Relaxed structures from a DFT study of the gas-phase ligand exchange SiH2I2 + Zn(C2H5)2 → SiH2ICH2CH3 + Zn(C2H5)I

They can include metastable forms and fragments. Learned potentials proposed many of the starting structures.

A free molecule (2 C, 7 H, 1 I and 1 Si atoms, singlet), relaxed in ωB97X-D3(BJ):
11
pbc="F F F"
C -0.319 -1.378 0.184
H -0.145 -1.692 -0.858
H 0.609 -1.572 0.745
H -1.105 -2.025 0.602
C -0.71 0.102 0.261
H -1.654 0.287 -0.282
H -0.89 0.407 1.306
Si 0.563 1.254 -0.466
H 0.146 2.672 -0.364
H 0.85 0.917 -1.882
I 2.655 1.029 0.754
